Relaxed surfaces of EuCuTeF (P4/nmm)

Miller indices refer to the conventional cell with roughly a = 4.2 Å, c = 9.2 Å. A slab's termination, or an adsorbate's site, needn't be the most stable one. Unless it was free, the lattice is the bulk crystal's, which may come from another functional.

A (102) slab (8 Cu, 8 Eu, 8 F and 8 Te atoms, net moment 56 μB), relaxed in r2SCAN:
32
Lattice="4.2053 0 0 0 12.4237 0 0 0 26.2929" pbc="T T F"
Te 1.051 7.533 7.662
F 1.051 3.878 7.849
Cu 1.051 9.966 8.462
Eu 3.154 5.075 8.642
Eu 1.051 1.627 8.652
Te 3.154 11.452 8.665
Cu 3.154 8.575 8.979
F 3.154 2.604 9.38
Cu 1.051 7.851 10.244
F 1.051 1.264 11.017
Te 1.051 4.918 11.21
Eu 1.051 11.225 11.454
Te 3.154 8.521 11.724
Eu 3.154 2.352 11.948
F 3.154 12.267 12.406
Cu 3.154 5.917 12.495
Cu 1.051 4.696 13.798
F 1.051 10.769 13.887
Eu 1.051 8.261 14.345
Te 1.051 2.092 14.569
Eu 3.154 11.811 14.839
Te 3.154 5.694 15.083
F 3.154 9.349 15.276
Cu 3.154 2.762 16.049
F 1.051 8.008 16.912
Cu 1.051 2.037 17.314
Eu 3.154 8.985 17.641
Te 1.051 11.584 17.628
Eu 1.051 5.537 17.651
Cu 3.154 0.647 17.831
F 3.154 6.734 18.444
Te 3.154 3.079 18.631

A (112) slab (10 Cu, 10 Eu, 10 F and 10 Te atoms, net moment 70 μB), relaxed in r2SCAN:
40
Lattice="5.9472 0 0 0 10.9077 0 0 0 26.4211" pbc="T T F"
Te 2.974 8.168 7.723
Eu 0 2.472 8.02
Te 2.974 3.817 8.238
F 1.342 0.547 8.285
F 4.605 0.547 8.285
Cu 1.769 6.11 8.684
Cu 4.178 6.11 8.684
Eu 0 9.439 8.71
Eu 2.974 0.829 10.023
Te 0 6.467 10.413
Cu 1.699 4.326 10.598
Cu 4.248 4.326 10.598
F 1.461 9.859 10.728
F 4.486 9.859 10.728
Te 0 2.332 11.143
Eu 2.974 7.958 11.198
Eu 0 10.229 12.693
Te 2.974 5.003 12.847
Cu 1.618 2.801 13.211
Cu 4.329 2.801 13.211
F 1.472 8.255 13.211
F 4.475 8.255 13.211
Te 2.974 0.6 13.574
Eu 0 6.281 13.728
Eu 2.974 8.552 15.223
Te 0 3.271 15.278
F 1.461 6.651 15.693
F 4.486 6.651 15.693
Cu 1.699 1.276 15.823
Cu 4.248 1.276 15.823
Te 0 10.043 16.008
Eu 2.974 4.773 16.398
Eu 0 7.071 17.711
Cu 1.769 10.4 17.737
Cu 4.178 10.4 17.737
F 1.342 5.055 18.136
F 4.605 5.055 18.136
Te 2.974 1.786 18.183
Eu 0 3.13 18.401
Te 2.974 8.342 18.698

A (111) slab (8 Cu, 8 Eu, 8 F and 8 Te atoms, net moment 56 μB), relaxed in r2SCAN:
32
Lattice="5.9472 0 0 2.9736 9.6152 0 0 0 26.7714" pbc="T T F"
Te 5.85 6.512 8.001
Eu 2.919 5.309 8.475
Cu 7.222 8.42 8.56
F 1.633 3.452 9.221
F 4.349 3.516 9.223
Te 0.114 0.14 9.49
Cu 5.116 8.053 9.992
Eu 3.042 1.737 10.146
Eu 5.99 4.249 10.842
Cu 7.692 7.895 10.884
Te 3.055 5.806 11.561
F 1.498 2.505 11.977
F 4.488 2.544 11.986
Te 5.861 8.864 12.397
Eu 5.932 0.754 12.931
Cu 7.3 6.885 13.291
Cu 4.594 6.827 13.481
Eu 2.988 3.344 13.84
Te 6.033 4.849 14.374
F 1.475 1.592 14.795
F 4.433 1.553 14.785
Te 2.892 7.907 15.21
Cu 4.203 5.818 15.887
Eu 5.905 9.463 15.93
Eu 5.879 2.361 16.625
Cu 6.779 5.66 16.78
Te 2.86 3.957 17.281
F 4.572 0.581 17.548
F 1.34 0.645 17.55
Cu 4.672 5.293 18.212
Eu 3.029 8.403 18.297
Te 6.045 7.201 18.771

A (110) slab (8 Cu, 8 Eu, 8 F and 8 Te atoms, net moment 56 μB), relaxed in r2SCAN with the first 12 atoms held:
32
Lattice="5.9472 0 0 0 9.1438 0 0 0 27.3545" pbc="T T F"
Cu 1.487 0 12.19
Cu 4.46 0 12.19
F 1.487 4.572 12.19
F 4.46 4.572 12.19
Te 0 1.617 13.677
Eu 2.974 3.194 13.677
Eu 0 5.95 13.677
Te 2.974 7.526 13.677
Cu 1.487 0 15.164
Cu 4.46 0 15.164
F 1.487 4.572 15.164
F 4.46 4.572 15.164
Te 2.974 7.603 7.56
Eu 0 6.127 7.979
F 1.336 4.605 9.244
F 4.611 4.605 9.244
Cu 1.769 8.74 9.547
Cu 4.178 8.74 9.547
Te 2.974 1.655 10.579
Eu 2.974 5.756 10.553
Eu 0 3.203 10.698
Te 0 7.495 10.804
Te 2.974 1.649 16.551
Eu 2.974 5.941 16.657
Eu 0 3.388 16.801
Te 0 7.489 16.776
Cu 1.205 0.404 17.808
Cu 4.742 0.404 17.808
F 1.637 4.539 18.11
F 4.31 4.539 18.11
Eu 2.974 3.017 19.376
Te 0 1.541 19.794
